Relaxed surfaces of PdSe2Na2 (Immm)

Miller indices refer to the conventional cell with roughly a = 8.2 Å, b = 7.0 Å, c = 3.7 Å. A slab's termination, or an adsorbate's site, needn't be the most stable one. Unless it was free, the lattice is the bulk crystal's, which may come from another functional.

A (110) slab (6 Na, 3 Pd and 6 Se atoms), relaxed in r2SCAN+rVV10:
15
Lattice="3.6528 0 0 1.8264 5.5246 0 0 0 28.8419" pbc="T T F"
Na 1.826 2.172 7.647
Se 1.826 5.324 7.579
Pd 3.653 4.408 8.966
Se 1.826 3.374 10.314
Na 3.653 0.825 10.625
Na 3.653 3.549 12.817
Se 1.826 1.057 13.122
Pd 0 0 14.421
Se 3.653 4.468 15.72
Na 1.826 1.975 16.025
Na 1.826 4.7 18.217
Se 3.653 2.15 18.528
Pd 1.826 1.116 19.876
Na 3.653 3.352 21.195
Se 3.653 0.201 21.263
